Relaxed point defects in AgSbTeO6 (P-31c)

Each is one defect in a periodic cell, named by the atoms that it adds and removes. Nearby atoms may have rearranged, and its site needn't be the most stable one. Unless it was free, the lattice is the bulk crystal's, which may come from another functional.

Ag in place of one Sb atom (Ag9O48Sb7Te8, charge -2), loosely relaxed in r2SCAN:
72
Lattice="0 0 10.4001 10.4996 0 0 5.2498 9.0929 0" pbc="T T T"
Ag 10.522 0.047 0.099
Ag 5.215 0.086 0.078
Ag 7.867 4.554 0.06
Ag 2.526 4.354 0.154
O 9.812 4.821 1.182
O 12.158 6.252 1.417
O 6.83 2.732 1.474
O 4.599 4.583 1.517
O 6.837 6.268 1.488
O 4.304 7.363 1.537
O 9.568 7.486 1.509
O 12.437 9.089 1.512
O 1.936 0.035 1.603
O 9.425 1.516 1.551
O 4.143 1.697 1.579
O 1.673 2.763 1.63
Te 10.481 5.994 2.426
Te 7.83 1.476 2.601
Sb 5.212 3.003 2.608
Ag 10.38 2.953 2.597
Te 5.267 6.055 2.6
Sb 13.101 7.537 2.591
Sb 7.912 7.582 2.598
Te 2.562 1.507 2.772
O 8.657 2.84 3.649
O 11.122 4.591 3.563
O 8.893 6.186 3.595
O 11.435 7.263 3.623
O 6.225 1.652 3.688
O 5.917 4.565 3.663
O 3.661 6.218 3.686
O 6.241 7.301 3.711
O 8.645 9.066 3.693
O 13.675 9.077 3.727
O 3.628 2.828 3.78
O 1.21 1.522 4.014
Ag 12.932 4.551 5.045
Ag 7.929 4.525 5.101
Ag 10.561 9.011 5.119
Ag 5.273 9.061 5.14
O 4.319 1.76 6.729
O 9.559 1.764 6.713
O 6.873 2.889 6.72
O 12.127 2.898 6.731
O 4.619 4.539 6.721
O 9.865 4.537 6.714
O 6.945 6.302 6.717
O 12.196 6.304 6.704
O 9.507 7.43 6.71
O 14.758 7.438 6.707
O 7.249 9.078 6.722
O 12.494 9.08 6.716
Sb 2.644 1.547 7.798
Sb 7.894 1.543 7.799
Te 5.267 3.065 7.802
Te 10.517 3.058 7.798
Sb 5.274 6.09 7.799
Sb 10.526 6.089 7.8
Te 7.901 7.607 7.8
Te 13.153 7.6 7.796
O 6.222 1.756 8.882
O 11.472 1.755 8.884
O 3.665 2.888 8.895
O 8.915 2.88 8.886
O 5.932 4.537 8.89
O 11.186 4.532 8.865
O 8.854 6.313 8.877
O 14.106 6.305 8.876
O 6.292 7.433 8.882
O 11.548 7.432 8.87
O 8.547 9.088 8.888
O 13.802 9.08 8.877

Ag in place of one Sb atom (Ag9O48Sb7Te8, charge -1, atomic moments summing to 0.9 μB), loosely relaxed in r2SCAN:
72
Lattice="0 0 10.4001 10.4996 0 0 5.2498 9.0929 0" pbc="T T T"
Ag 7.902 4.59 0.047
Ag 5.229 0.036 0.06
Ag 10.473 0.041 0.082
Ag 2.566 4.396 0.111
O 9.75 4.696 1.391
O 1.962 0.018 1.536
O 7.195 0.005 1.511
O 9.449 1.543 1.539
O 4.177 1.682 1.54
O 6.856 2.753 1.482
O 4.589 4.572 1.517
O 6.831 6.246 1.499
O 12.109 6.239 1.461
O 4.285 7.346 1.525
O 9.544 7.401 1.51
O 1.703 2.809 1.573
Te 10.476 6.009 2.53
Te 7.85 1.489 2.597
Sb 5.222 3 2.603
Ag 10.435 2.98 2.6
Te 5.247 6.047 2.599
Sb 13.096 7.549 2.595
Sb 7.885 7.57 2.599
Te 2.579 1.5 2.673
O 11.172 4.598 3.629
O 6.241 1.661 3.687
O 3.598 2.797 3.74
O 8.696 2.847 3.655
O 5.895 4.563 3.671
O 3.644 6.22 3.686
O 8.884 6.22 3.665
O 6.214 7.315 3.698
O 11.435 7.302 3.661
O 8.568 9.09 3.689
O 13.704 9.09 3.714
O 1.079 1.532 3.81
Ag 7.901 4.484 5.115
Ag 12.986 4.569 5.09
Ag 5.296 9.088 5.148
Ag 10.534 9.051 5.135
O 4.318 1.763 6.723
O 9.563 1.762 6.713
O 6.876 2.886 6.717
O 12.125 2.887 6.72
O 4.622 4.537 6.72
O 9.873 4.536 6.715
O 6.95 6.303 6.717
O 12.2 6.301 6.707
O 9.508 7.431 6.712
O 14.761 7.436 6.709
O 7.253 9.08 6.717
O 12.501 9.078 6.718
Sb 2.649 1.545 7.8
Sb 7.895 1.542 7.8
Te 5.271 3.064 7.802
Te 10.519 3.057 7.8
Sb 5.277 6.089 7.799
Sb 10.529 6.091 7.797
Te 7.904 7.606 7.799
Te 13.156 7.6 7.798
O 6.225 1.758 8.881
O 11.477 1.759 8.884
O 3.668 2.888 8.892
O 8.918 2.881 8.887
O 5.937 4.536 8.888
O 11.177 4.533 8.878
O 8.859 6.311 8.881
O 14.11 6.306 8.879
O 6.298 7.433 8.882
O 11.552 7.428 8.875
O 8.551 9.084 8.884
O 13.804 9.08 8.881

Te in place of one O atom (Ag8O47Sb8Te9, charge +2), loosely relaxed in r2SCAN:
72
Lattice="0 0 10.4001 10.4996 0 0 5.2498 9.0929 0" pbc="T T T"
Ag 2.674 4.607 0.005
Ag 5.267 9.087 0.018
Ag 10.431 9.077 0.002
O 9.494 1.541 1.421
O 1.761 2.629 1.403
O 12.496 8.91 1.433
O 4.307 1.527 1.503
O 6.962 2.666 1.484
O 4.658 4.416 1.516
O 9.848 4.43 1.475
O 12.135 6.037 1.514
O 6.901 6.07 1.507
O 4.343 7.183 1.52
O 9.599 7.178 1.513
O 7.286 8.956 1.485
Sb 10.596 2.873 2.432
Te 7.871 1.294 2.473
Te 2.693 1.348 2.551
Sb 5.3 2.875 2.613
Te 5.299 5.884 2.591
Te 10.532 5.885 2.609
Sb 7.938 7.411 2.573
Sb 13.159 7.373 2.58
O 1.053 1.533 3.571
O 6.338 1.507 3.648
O 8.917 2.58 3.639
O 11.177 4.368 3.635
O 13.809 8.971 3.598
O 3.615 2.645 3.66
O 5.965 4.423 3.693
O 3.707 6.076 3.701
O 8.93 6.065 3.692
O 6.284 7.167 3.681
O 11.506 7.172 3.684
O 8.558 8.97 3.672
Ag 5.207 0.01 5.214
Ag 2.669 4.548 5.222
Ag 5.516 8.633 5.172
Ag 7.873 4.677 5.399
Te 9.52 1.818 5.636
O 6.736 3.048 6.744
O 6.836 6.51 6.746
O 7.016 0.049 6.815
O 1.922 0.16 6.779
O 4.254 1.906 6.791
O 12.212 3.16 6.839
O 4.518 4.703 6.796
O 9.809 4.774 6.774
O 12.112 6.416 6.812
O 14.654 7.545 6.755
O 9.418 7.615 6.785
Sb 7.71 1.659 7.836
Sb 2.603 1.707 7.877
Te 5.172 3.225 7.867
Te 10.52 3.291 7.865
Sb 5.192 6.239 7.873
Sb 10.44 6.289 7.888
Te 13.058 7.721 7.863
Te 7.818 7.771 7.866
O 8.826 3.011 8.843
O 8.519 0.144 8.866
O 11.399 1.897 8.908
O 5.877 4.692 8.933
O 8.755 6.467 8.946
O 6.213 7.584 8.943
O 3.206 0.141 8.958
O 6.135 1.933 8.958
O 3.624 3.014 9
O 11.061 4.717 8.992
O 14.047 6.48 8.969
O 11.49 7.556 9.008
Ag 7.85 4.52 10.367

Te in place of one O atom (Ag8O47Sb8Te9, charge +1, atomic moments summing to 0.8 μB), loosely relaxed in r2SCAN:
72
Lattice="0 0 10.4001 10.4996 0 0 5.2498 9.0929 0" pbc="T T T"
Ag 5.204 0.002 0.009
Ag 2.657 4.597 0.006
Ag 5.265 9.063 0.01
O 9.477 1.582 1.34
O 1.722 2.669 1.404
O 6.882 2.675 1.406
O 9.887 4.51 1.423
O 12.495 8.962 1.424
O 4.251 1.558 1.494
O 4.623 4.458 1.511
O 6.889 6.11 1.513
O 12.15 6.106 1.512
O 4.343 7.224 1.518
O 9.602 7.242 1.518
O 7.267 8.982 1.487
Te 7.871 1.383 2.432
Sb 10.533 2.917 2.41
Te 2.645 1.387 2.552
Sb 5.264 2.9 2.585
Te 5.286 5.917 2.589
Te 10.544 5.934 2.593
Sb 7.934 7.446 2.575
Sb 13.163 7.448 2.583
O 8.826 2.727 3.464
O 1 1.567 3.557
O 6.322 1.553 3.608
O 11.162 4.41 3.611
O 13.817 9.055 3.575
O 3.583 2.683 3.654
O 5.94 4.443 3.675
O 3.704 6.139 3.704
O 8.937 6.101 3.679
O 6.282 7.185 3.688
O 11.508 7.221 3.686
O 8.518 9.012 3.681
Ag 5.216 0.025 5.203
Ag 13.131 4.571 5.206
Ag 5.514 8.642 5.171
Ag 7.879 4.611 5.323
Te 9.545 1.782 5.794
O 6.856 6.464 6.743
O 1.957 0.127 6.785
O 4.282 1.867 6.808
O 6.764 3.015 6.778
O 4.538 4.659 6.793
O 9.827 4.716 6.812
O 12.117 6.363 6.827
O 14.653 7.503 6.761
O 9.434 7.565 6.793
O 12.256 9.086 6.848
O 12.258 3.141 6.896
Sb 7.743 1.598 7.86
Sb 2.636 1.664 7.901
Te 5.2 3.194 7.879
Te 10.551 3.226 7.896
Sb 5.206 6.198 7.865
Sb 10.442 6.235 7.906
Te 7.833 7.727 7.866
Te 13.061 7.668 7.881
O 8.498 0.071 8.911
O 8.877 2.926 8.871
O 5.881 4.665 8.948
O 6.223 7.548 8.932
O 3.23 0.089 8.968
O 6.159 1.891 8.97
O 11.451 1.864 8.955
O 3.662 2.968 9.019
O 11.075 4.669 9.019
O 8.759 6.428 8.962
O 14.061 6.42 8.969
O 11.496 7.49 9.024
Ag 7.869 4.523 10.381

Te in place of one Ag atom (Ag7O48Sb8Te9, charge +3), loosely relaxed in r2SCAN:
72
Lattice="0 0 10.4001 10.4996 0 0 5.2498 9.0929 0" pbc="T T T"
Te 0.03 0.007 0.027
O 1.797 0.023 1.375
O 7.237 0.019 1.41
O 9.558 1.561 1.398
O 4.183 1.688 1.438
O 1.635 2.804 1.408
O 6.918 2.778 1.436
O 4.606 4.594 1.439
O 6.839 6.247 1.412
O 4.357 7.485 1.41
O 9.836 4.584 1.463
O 12.09 6.238 1.463
O 9.526 7.358 1.463
Te 7.828 1.477 2.536
Te 2.601 1.563 2.533
Sb 5.241 3.02 2.532
Sb 10.503 3.054 2.536
Te 5.279 6.034 2.539
Sb 7.867 7.534 2.534
Sb 13.089 7.576 2.538
Te 10.488 6.061 2.567
O 3.204 0.041 3.527
O 8.822 2.78 3.539
O 3.654 6.245 3.545
O 8.517 0.027 3.613
O 1 1.692 3.607
O 6.241 1.66 3.616
O 3.56 2.833 3.617
O 5.915 4.568 3.619
O 11.151 4.58 3.641
O 8.878 6.226 3.646
O 6.198 7.354 3.612
O 11.441 7.37 3.641
Ag 2.623 4.544 5.209
Ag 7.88 4.544 5.206
Ag 5.254 9.087 5.207
Ag 10.496 9.084 5.203
O 4.309 1.724 6.748
O 6.875 2.865 6.747
O 9.556 1.73 6.783
O 4.602 4.516 6.752
O 9.841 4.514 6.779
O 12.198 6.255 6.777
O 9.51 7.421 6.778
O 14.754 7.402 6.783
O 12.534 9.045 6.834
O 7.241 9.061 6.786
O 12.094 2.835 6.856
O 6.931 6.308 6.852
Te 5.263 3.033 7.824
Sb 2.669 1.51 7.861
Sb 7.878 1.539 7.853
Te 10.47 3.047 7.863
Sb 5.248 6.045 7.859
Sb 10.52 6.064 7.86
Te 13.151 7.543 7.859
Te 7.925 7.606 7.863
O 6.22 1.734 8.925
O 3.663 2.854 8.931
O 5.913 4.509 8.93
O 11.408 1.604 9.005
O 8.909 2.829 8.983
O 11.145 4.489 8.959
O 8.843 6.305 8.956
O 14.119 6.299 8.984
O 11.566 7.398 8.952
O 6.219 7.517 9
O 8.524 9.067 8.985
O 13.908 9.066 8.991
Ag 7.875 4.544 10.387
Ag 2.628 4.552 10.388
Ag 10.512 9.09 10.391

Sb in place of one O atom (Ag8O47Sb9Te8, charge +1), loosely relaxed in r2SCAN:
72
Lattice="0 0 10.4001 10.4996 0 0 5.2498 9.0929 0" pbc="T T T"
O 6.907 6.141 1.409
O 7.286 9.063 1.449
O 4.316 1.601 1.508
O 9.492 1.667 1.532
O 1.743 2.721 1.456
O 6.991 2.767 1.536
O 4.634 4.475 1.472
O 9.859 4.494 1.539
O 12.152 6.115 1.521
O 4.334 7.285 1.467
O 9.644 7.264 1.464
O 12.532 9.022 1.478
Te 7.873 1.401 2.547
Sb 10.61 2.971 2.546
Te 5.305 5.96 2.49
Sb 7.954 7.486 2.468
Te 2.699 1.421 2.557
Sb 5.287 2.961 2.609
Te 10.55 5.985 2.611
Sb 13.178 7.456 2.577
O 1.088 1.625 3.632
O 5.968 4.526 3.637
O 8.927 6.173 3.645
O 6.298 7.241 3.551
O 8.556 9.019 3.634
O 6.326 1.61 3.682
O 3.623 2.721 3.672
O 11.202 4.497 3.682
O 3.749 6.167 3.658
O 11.52 7.276 3.68
O 13.79 9.057 3.661
O 8.99 2.57 3.858
Ag 5.12 0.027 5.241
Ag 2.671 4.626 5.232
Ag 7.753 4.794 5.31
Ag 5.743 8.284 5.346
Sb 9.61 1.377 5.551
O 6.72 3.043 6.683
O 9.767 4.705 6.665
O 1.976 0.11 6.836
O 4.282 1.854 6.809
O 1.803 3.108 6.828
O 4.52 4.688 6.829
O 12.092 6.301 6.83
O 6.789 6.503 6.805
O 9.378 7.54 6.822
O 14.606 7.49 6.832
O 12.149 8.991 6.823
Sb 7.73 1.574 7.686
Te 10.495 3.138 7.683
Sb 2.64 1.676 7.913
Te 5.21 3.196 7.856
Sb 10.381 6.151 7.853
Te 12.978 7.63 7.907
Sb 5.158 6.201 7.963
Te 7.818 7.725 7.951
O 8.846 2.867 8.752
O 8.402 0.057 8.88
O 11.425 1.845 8.88
O 6.192 1.885 8.888
O 10.99 4.557 8.887
O 3.231 0.095 9.017
O 3.681 2.965 9.024
O 5.885 4.649 8.966
O 8.723 6.367 8.972
O 13.993 6.396 9.025
O 11.416 7.396 9.027
O 6.196 7.555 9.013
Ag 5.288 0.073 10.343
Ag 7.95 4.419 10.312
Ag 13.023 4.557 10.34
Ag 10.438 0.144 10.351

Sb in place of one O atom (Ag8O47Sb9Te8, charge +3), loosely relaxed in r2SCAN:
72
Lattice="0 0 10.4001 10.4996 0 0 5.2498 9.0929 0" pbc="T T T"
Ag 10.311 8.921 0.007
O 9.581 1.652 1.345
O 6.876 2.742 1.434
O 12.497 9.029 1.434
O 1.808 2.74 1.497
O 9.921 4.529 1.468
O 6.874 6.178 1.512
O 12.153 6.17 1.515
O 9.58 7.27 1.5
O 7.317 9.066 1.509
O 4.345 1.574 1.61
O 4.596 4.548 1.565
O 4.34 7.347 1.558
Te 7.955 1.458 2.286
Sb 10.625 2.994 2.5
Te 2.69 1.428 2.628
Sb 5.254 3.013 2.623
Te 5.287 6.019 2.615
Te 10.549 6.001 2.595
Sb 7.921 7.5 2.584
Sb 13.16 7.485 2.602
O 8.857 2.73 3.51
O 8.532 0.093 3.635
O 1.015 1.611 3.633
O 5.988 4.517 3.698
O 11.197 4.514 3.657
O 3.705 6.217 3.74
O 8.953 6.178 3.674
O 6.275 7.277 3.705
O 11.493 7.343 3.67
O 8.522 9.041 3.724
O 6.493 1.699 3.763
O 3.638 2.715 3.751
Ag 5.061 0.01 5.22
Ag 13.128 4.569 5.223
Ag 7.852 4.774 5.232
Ag 5.442 8.957 5.168
Sb 7.969 1.66 5.317
O 9.781 4.682 6.535
O 12.119 2.905 6.601
O 1.975 0.033 6.677
O 4.309 1.808 6.744
O 4.68 4.592 6.666
O 6.923 6.398 6.685
O 12.202 6.43 6.656
O 9.486 7.528 6.684
O 14.753 7.569 6.792
O 7.342 0.2 6.94
O 6.905 2.75 6.936
Te 10.4 3.033 7.602
Sb 10.488 6.112 7.689
Sb 2.558 1.612 7.768
Sb 5.298 6.139 7.799
Te 7.898 7.681 7.789
Te 5.134 3.14 7.854
Te 13.148 7.577 7.88
Sb 7.661 1.536 8.499
O 11.049 4.494 8.708
O 11.416 1.795 8.823
O 3.516 3.021 8.845
O 8.862 6.381 8.837
O 3.246 0.075 8.861
O 5.914 4.561 8.885
O 14.112 6.261 8.876
O 6.313 7.447 8.896
O 11.512 7.414 8.875
O 5.886 1.803 9.133
O 8.771 2.913 9.148
O 13.733 8.984 9.159
Ag 0.243 0.026 10.349
Ag 12.973 4.554 10.337
Ag 7.988 4.749 10.374

Sb in place of one O atom (Ag8O47Sb9Te8, charge -1), loosely relaxed in r2SCAN:
72
Lattice="0 0 10.4001 10.4996 0 0 5.2498 9.0929 0" pbc="T T T"
O 6.521 2.701 1.225
O 4.019 1.593 1.332
O 4.366 4.581 1.422
O 6.809 6.084 1.38
O 9.605 7.292 1.446
O 7.122 8.964 1.398
O 9.474 1.804 1.544
O 1.58 2.716 1.469
O 12.159 6.288 1.55
O 7.288 0.043 1.582
O 9.828 4.565 1.602
O 4.302 7.407 1.555
Sb 4.985 2.954 2.442
Sb 7.89 7.427 2.412
Te 2.516 1.353 2.475
Te 7.632 1.692 2.545
Te 5.192 5.96 2.479
Te 10.567 6.053 2.612
Sb 10.521 3.009 2.661
Sb 13.16 7.62 2.701
O 5.833 1.556 3.515
O 5.802 4.456 3.521
O 0.988 1.514 3.607
O 3.367 2.728 3.552
O 11.304 4.593 3.637
O 8.912 6.19 3.632
O 6.278 7.145 3.551
O 8.439 8.98 3.559
O 3.69 6.226 3.704
O 11.453 7.366 3.728
O 8.435 0.057 3.881
O 9.395 2.786 4.337
Ag 5.13 0.059 5.221
Ag 2.714 4.588 5.229
Ag 7.846 4.69 5.216
Sb 9.597 1.082 5.343
Ag 6.097 8.263 5.342
O 6.804 3.054 6.638
O 9.829 4.695 6.67
O 4.367 1.86 6.805
O 1.916 3.066 6.83
O 4.623 4.711 6.815
O 6.924 6.491 6.849
O 12.204 8.907 6.834
O 2.126 0.097 6.896
O 12.195 6.229 6.869
O 9.494 7.529 6.881
O 14.695 7.49 6.856
Sb 7.833 1.54 7.626
Te 10.546 3.033 7.642
Te 5.314 3.205 7.825
Sb 10.464 6.082 7.871
Te 13.057 7.585 7.931
Sb 2.751 1.686 7.96
Sb 5.266 6.213 7.97
Te 7.943 7.715 8.02
O 6.27 1.848 8.807
O 8.885 2.808 8.778
O 8.439 0.022 8.898
O 1.062 1.832 8.932
O 11.044 4.468 8.876
O 6.001 4.646 8.948
O 3.803 3.001 9.02
O 8.818 6.334 9.023
O 14.1 6.365 9.044
O 6.29 7.572 9.038
O 3.376 0.091 9.062
O 11.501 7.32 9.058
Ag 5.45 0.133 10.38
Ag 10.339 0.263 10.376
Ag 8.003 4.305 10.365
Ag 12.905 4.531 10.356

Te in place of one Sb atom (Ag16O96Sb15Te17, charge +1), loosely relaxed in r2SCAN:
144
Lattice="-7.8747 -4.5465 -10.4001 -7.8747 -4.5465 10.4001 -13.1245 4.5465 0" pbc="T T T"
O -14.132 -2.855 -8.878
O -16.701 -1.723 -8.873
O -19.039 0.049 -8.875
Te -15.742 -3.036 -7.794
Te -10.513 -3.046 -7.802
Sb -18.374 -1.528 -7.794
Sb -13.125 -1.511 -7.794
O -15.093 -4.51 -6.71
O -9.826 -4.496 -6.728
O -17.346 -2.852 -6.707
O -12.077 -2.84 -6.695
O -6.895 -2.825 -6.729
O -20.044 -1.733 -6.715
O -14.787 -1.734 -6.707
O -9.489 -1.716 -6.729
O -17.75 0.045 -6.695
Ag -18.367 -4.552 -5.193
Ag -13.129 -4.554 -5.19
Ag -20.997 -0.038 -5.162
Ag -15.745 -0.007 -5.188
Ag -10.527 0.01 -5.164
O -14.149 -6.242 -3.676
O -16.395 -4.589 -3.677
O -11.144 -4.59 -3.69
O -24.582 -2.813 -3.682
O -19.33 -2.816 -3.686
O -14.077 -2.815 -3.685
O -8.83 -2.815 -3.702
O -22.025 -1.7 -3.688
O -16.772 -1.698 -3.685
O -11.52 -1.698 -3.693
O -6.27 -1.7 -3.7
O -19.018 -0.042 -3.691
O -13.765 -0.04 -3.689
O -8.517 -0.042 -3.701
O -16.703 1.735 -3.69
Te -15.749 -6.062 -2.589
Sb -26.25 -3.035 -2.597
Sb -20.999 -3.034 -2.6
Sb -15.746 -3.032 -2.598
Sb -10.495 -3.035 -2.606
Te -23.625 -1.518 -2.598
Te -18.374 -1.519 -2.6
Te -13.122 -1.516 -2.602
Te -7.872 -1.519 -2.612
Sb -18.371 1.514 -2.603
Sb -13.123 1.513 -2.599
Te -15.746 3.029 -2.599
O -14.792 -7.36 -1.5
O -17.35 -6.244 -1.498
O -12.101 -6.244 -1.508
O -25.605 -4.588 -1.509
O -20.357 -4.589 -1.512
O -15.104 -4.585 -1.501
O -9.853 -4.587 -1.515
O -22.668 -2.814 -1.513
O -17.416 -2.815 -1.51
O -12.162 -2.811 -1.517
O -6.919 -2.816 -1.524
O -19.974 -1.699 -1.513
O -14.72 -1.698 -1.51
O -9.472 -1.697 -1.525
O -4.225 -1.696 -1.516
O -17.728 -0.042 -1.516
O -12.475 -0.041 -1.515
O -7.228 -0.045 -1.525
O -14.791 1.734 -1.511
O -9.543 1.73 -1.515
O -12.096 2.846 -1.511
Ag -23.616 -4.552 -0.012
Ag -18.403 -4.53 -0.04
Ag -13.093 -4.538 -0.037
Ag -7.871 -4.545 -0.007
Ag -15.75 0 -0.013
Ag -10.493 -0.006 -0.006
Ag -5.255 -0.007 -0.011
Ag -13.128 4.514 -0.036
O -16.723 -7.371 1.526
O -19.3 -6.273 1.526
O -14.129 -6.261 1.526
O -16.387 -4.57 1.528
O -21.638 -4.513 1.509
O -11.15 -4.51 1.514
O -19.391 -2.863 1.515
O -14.15 -2.887 1.527
O -8.893 -2.856 1.515
O -24.665 -2.84 1.494
O -16.705 -1.766 1.495
O -21.952 -1.738 1.51
O -11.456 -1.742 1.511
O -6.197 -1.735 1.51
O -19.011 0.033 1.507
O -13.779 0.023 1.526
O -8.514 0.041 1.515
O -3.243 0.043 1.493
O -16.765 1.689 1.507
O -11.523 1.691 1.514
O -14.072 2.81 1.513
Te -15.746 -6.068 2.599
Sb -10.495 -6.056 2.593
Te -26.231 -3.046 2.599
Te -20.998 -3.036 2.598
Te -15.747 -3.018 2.601
Te -10.492 -3.033 2.6
Sb -18.38 -1.52 2.595
Sb -13.112 -1.525 2.606
Sb -7.866 -1.517 2.6
Te -18.369 1.513 2.594
Te -13.123 1.509 2.602
Sb -15.741 3.018 2.593
O -12.193 -6.275 3.672
O -15.106 -4.57 3.673
O -20.344 -4.51 3.687
O -9.855 -4.514 3.689
O -22.612 -2.861 3.674
O -17.346 -2.886 3.674
O -12.1 -2.865 3.686
O -6.841 -2.858 3.685
O -14.787 -1.765 3.706
O -20.041 -1.741 3.687
O -9.539 -1.736 3.685
O -4.282 -1.729 3.677
O -17.711 0.027 3.674
O -12.476 0.033 3.69
O -14.722 1.693 3.691
Ag -13.099 -4.53 5.238
Ag -7.873 -4.544 5.207
Ag -15.746 0.002 5.213
O -11.139 -4.585 6.717
O -19.33 -2.811 6.713
O -14.081 -2.817 6.709
O -8.828 -2.813 6.725
O -22.02 -1.694 6.715
O -16.773 -1.699 6.709
O -11.522 -1.698 6.714
O -19.02 -0.041 6.716
O -13.769 -0.043 6.714
Sb -15.751 -3.035 7.797
Sb -10.499 -3.03 7.806
Te -18.372 -1.517 7.8
Te -13.124 -1.52 7.798
O -9.854 -4.586 8.892
O -12.169 -2.814 8.89
O -14.725 -1.702 8.883

Sb in place of one Te atom (Ag16O96Sb17Te15, charge -1), loosely relaxed in r2SCAN:
144
Lattice="-7.8747 -4.5465 -10.4001 -7.8747 -4.5465 10.4001 -13.1245 4.5465 0" pbc="T T T"
Ag -20.954 0.012 -10.355
O -14.146 -2.86 -8.886
O -16.703 -1.763 -8.9
O -19.03 -0.021 -8.91
Te -15.756 -3.038 -7.808
Te -10.506 -3.027 -7.807
Sb -18.378 -1.504 -7.8
Sb -13.129 -1.518 -7.802
O -15.098 -4.514 -6.719
O -9.865 -4.507 -6.714
O -17.355 -2.884 -6.731
O -12.109 -2.856 -6.716
O -6.905 -2.834 -6.692
O -20.053 -1.765 -6.7
O -14.794 -1.744 -6.715
O -9.569 -1.721 -6.731
O -17.724 -0.02 -6.692
Ag -13.124 -4.545 -5.206
Ag -7.84 -4.52 -5.245
Ag -15.793 0.016 -5.245
O -14.148 -6.243 -3.696
O -16.398 -4.588 -3.691
O -11.147 -4.586 -3.689
O -24.578 -2.816 -3.697
O -19.326 -2.817 -3.682
O -14.083 -2.817 -3.687
O -8.834 -2.814 -3.68
O -22.017 -1.691 -3.692
O -16.773 -1.695 -3.682
O -11.525 -1.695 -3.687
O -6.273 -1.692 -3.672
O -19.024 -0.038 -3.672
O -13.778 -0.043 -3.685
O -8.525 -0.041 -3.681
O -16.703 1.731 -3.668
Te -15.748 -6.063 -2.604
Sb -26.248 -3.035 -2.608
Sb -21 -3.03 -2.604
Sb -15.753 -3.034 -2.601
Sb -10.503 -3.033 -2.597
Sb -5.25 -3.03 -2.59
Te -23.621 -1.519 -2.608
Te -18.374 -1.516 -2.596
Te -13.127 -1.519 -2.601
Te -7.878 -1.518 -2.595
Te -2.624 -1.514 -2.59
Sb -13.126 1.511 -2.603
O -14.794 -7.366 -1.527
O -17.35 -6.238 -1.517
O -12.1 -6.242 -1.529
O -25.599 -4.589 -1.527
O -20.35 -4.586 -1.518
O -15.103 -4.587 -1.52
O -9.852 -4.589 -1.519
O -22.668 -2.817 -1.522
O -17.42 -2.816 -1.51
O -12.176 -2.82 -1.516
O -6.923 -2.815 -1.503
O -19.976 -1.698 -1.511
O -14.729 -1.697 -1.515
O -9.481 -1.694 -1.509
O -4.226 -1.694 -1.501
O -17.729 -0.041 -1.504
O -12.478 -0.043 -1.515
O -7.231 -0.04 -1.51
O -14.792 1.729 -1.51
O -9.546 1.728 -1.52
O -12.101 2.846 -1.52
Ag -18.375 -4.551 0.01
Ag -13.132 -4.597 0.044
Ag -23.661 -4.52 0.045
Ag -21.005 -0.007 0.007
Ag -15.746 -0.003 0.007
Ag -10.5 0.004 0.01
Ag -5.252 0.002 0.004
O -16.803 -7.394 1.5
O -19.348 -6.286 1.501
O -14.128 -6.25 1.489
O -21.64 -4.506 1.515
O -16.423 -4.497 1.532
O -11.125 -4.492 1.499
O -19.394 -2.852 1.518
O -14.156 -2.851 1.515
O -24.599 -2.832 1.489
O -8.889 -2.844 1.504
O -21.933 -1.72 1.53
O -16.705 -1.729 1.52
O -11.454 -1.729 1.517
O -6.2 -1.737 1.512
O -19.017 0.039 1.515
O -13.775 0.031 1.517
O -8.509 0.026 1.5
O -3.283 0.032 1.516
O -16.772 1.693 1.512
O -11.523 1.663 1.531
O -14.083 2.799 1.514
Sb -15.739 -6.074 2.599
Sb -26.252 -3.035 2.599
Te -20.999 -3.026 2.607
Te -15.756 -3.036 2.609
Te -10.493 -3.036 2.593
Sb -23.639 -1.526 2.598
Sb -18.373 -1.517 2.604
Sb -13.127 -1.523 2.602
Sb -7.874 -1.516 2.596
Te -18.37 1.516 2.599
Te -13.122 1.503 2.607
Sb -15.745 3.031 2.6
O -12.126 -6.25 3.707
O -20.347 -4.512 3.683
O -15.125 -4.495 3.7
O -9.829 -4.5 3.668
O -12.095 -2.853 3.686
O -6.848 -2.853 3.685
O -22.577 -2.846 3.699
O -17.355 -2.839 3.701
O -20.031 -1.733 3.695
O -14.797 -1.731 3.687
O -9.54 -1.734 3.682
O -4.293 -1.736 3.687
O -17.726 0.042 3.687
O -12.491 0.022 3.699
O -14.736 1.684 3.684
Ag -18.37 -4.552 5.19
Ag -13.117 -4.597 5.155
Ag -7.881 -4.55 5.193
Ag -15.746 -0.007 5.195
Ag -10.503 -0.002 5.19
O -11.147 -4.587 6.724
O -19.33 -2.821 6.708
O -14.075 -2.821 6.715
O -8.832 -2.814 6.712
O -22.023 -1.694 6.719
O -16.772 -1.699 6.709
O -11.519 -1.694 6.718
O -19.021 -0.044 6.704
O -13.768 -0.041 6.71
Sb -15.747 -3.032 7.799
Sb -10.498 -3.034 7.805
Te -18.376 -1.52 7.795
Te -13.125 -1.518 7.799
O -9.847 -4.585 8.894
O -12.169 -2.812 8.89
O -14.728 -1.69 8.883
